Relaxed structures: Pd2Sn with Ni on 2 of 16 Pd sites and Sb on 4 of 8 Sn sites

The cell and atoms relaxed within their starting symmetry. The learned potential PET-MAD chose the sites of any additives.

The crystal (Ni2Pd14Sb4Sn4), relaxed in r2SCAN:
{"group": "P-1", "cell": {"a": 7.038, "b": 7.427, "c": 8.982, "alpha": 107.32, "beta": 104.63, "gamma": 105.7}, "sites": [["Ni", "2i", 0.0107, 0.2311, 0.4406], ["Pd", "2i", 0.0487, 0.5166, 0.2943], ["Pd", "2i", 0.0695, 0.7776, 0.0717], ["Pd", "2i", 0.257, 0.2254, 0.2053], ["Pd", "2i", 0.2727, 0.3217, 0.8069], ["Pd", "2i", 0.426, 0.7747, 0.9513], ["Pd", "2i", 0.4661, 0.0007, 0.6878], ["Pd", "2i", 0.468, 0.324, 0.5597], ["Sb", "2i", 0.1706, 0.9506, 0.4052], ["Sb", "2i", 0.3045, 0.5474, 0.1144], ["Sn", "2i", 0.173, 0.9702, 0.8744], ["Sn", "2i", 0.2883, 0.5977, 0.6164]]}
